Relaxed crystal structures

La6PrTe8 (Fm-3m), relaxed in r2SCAN+rVV10:
{"group": "Fm-3m", "cell": {"a": 12.881}, "sites": [["La", "24d", 0, 0.25, 0.25], ["Pr", "4a", 0, 0, 0], ["Te", "8c", 0.25, 0.25, 0.25], ["Te", "24e", 0.2531, 0, 0]]}

PrNdTe (I4/mmm), relaxed in r2SCAN+rVV10:
{"group": "I4/mmm", "cell": {"a": 4.506, "c": 17.897}, "sites": [["Pr", "4e", 0, 0, 0.18], ["Nd", "4c", 0, 0.5, 0], ["Te", "4e", 0, 0, 0.3626]]}

Pr4SiTe3 (I4/mmm), relaxed in r2SCAN+rVV10:
{"group": "I4/mmm", "cell": {"a": 6.321, "c": 12.729}, "sites": [["Pr", "4c", 0, 0.5, 0], ["Pr", "4e", 0, 0, 0.2312], ["Si", "2a", 0, 0, 0], ["Te", "2b", 0, 0, 0.5], ["Te", "4d", 0, 0.5, 0.25]]}

PbPr3Te2 (Immm), relaxed in r2SCAN+rVV10:
{"group": "Immm", "cell": {"a": 4.576, "b": 6.42, "c": 13.619}, "sites": [["Pb", "2a", 0, 0, 0], ["Pr", "2d", 0.5, 0, 0.5], ["Pr", "4j", 0.5, 0, 0.1617], ["Te", "4i", 0, 0, 0.3325]]}

Pr4BiTe3 (I4/mmm), relaxed in r2SCAN+rVV10:
{"group": "I4/mmm", "cell": {"a": 6.424, "c": 12.857}, "sites": [["Pr", "4c", 0, 0.5, 0], ["Pr", "4e", 0, 0, 0.2493], ["Bi", "2a", 0, 0, 0], ["Te", "2b", 0, 0, 0.5], ["Te", "4d", 0, 0.5, 0.25]]}

PrHoTe2 (R3m), relaxed in r2SCAN+rVV10:
{"group": "R3m", "cell": {"a": 4.293, "c": 22.995}, "sites": [["Pr", "3a", 0, 0, 0], ["Ho", "3a", 0, 0, 0.1744], ["Te", "3a", 0, 0, 0.5809], ["Te", "3a", 0, 0, 0.7595]]}

KPr3Te4 (P63/mmc), relaxed in r2SCAN+rVV10:
{"group": "P6_3/mmc", "cell": {"a": 4.553, "c": 31.166}, "sites": [["K", "2c", "1/3", "2/3", 0.25], ["Pr", "2a", 0, 0, 0], ["Pr", "4f", "1/3", "2/3", 0.6181], ["Te", "4e", 0, 0, 0.1758], ["Te", "4f", "1/3", "2/3", 0.059]]}

Pr4Te3Se (R-3m), relaxed in r2SCAN+rVV10:
{"group": "R-3m", "cell": {"a": 4.436, "c": 43.989}, "sites": [["Pr", "6c", 0, 0, 0.1314], ["Pr", "6c", 0, 0, 0.3749], ["Te", "3a", 0, 0, 0], ["Te", "6c", 0, 0, 0.2472], ["Se", "3b", 0, 0, 0.5]]}

Pr4Te3Se (Pm-3m), relaxed in r2SCAN+rVV10:
{"group": "Pm-3m", "cell": {"a": 6.308}, "sites": [["Pr", "1a", 0, 0, 0], ["Pr", "3c", 0, 0.5, 0.5], ["Se", "1b", 0.5, 0.5, 0.5], ["Te", "3d", 0.5, 0, 0]]}
